Relaxed structures from a DFT study of gaseous SiH3(OiPr); name: isopropoxysilane

They can include metastable forms and fragments. An ion may have rearranged or come apart. Learned potentials proposed many of the starting structures.

The cation of SiH3(OiPr) (3 C, 10 H, 1 O and 1 Si atoms, charge +1, doublet), relaxed in ωB97X-D3(BJ):
15
pbc="F F F"
Si -0.694 1.429 -1.494
H 0.6 0.997 -2.064
H -0.586 2.621 -0.63
H -1.826 1.417 -2.428
C 0.787 0.486 1.144
C -0.346 -0.366 0.636
C 0.164 -1.812 0.062
O -1.095 0.13 -0.377
H 1.525 0.7 0.355
H 0.394 1.44 1.532
H 1.303 -0.031 1.965
H -1.054 -0.735 1.412
H -0.696 -2.395 -0.287
H 0.653 -2.284 0.925
H 0.873 -1.596 -0.749
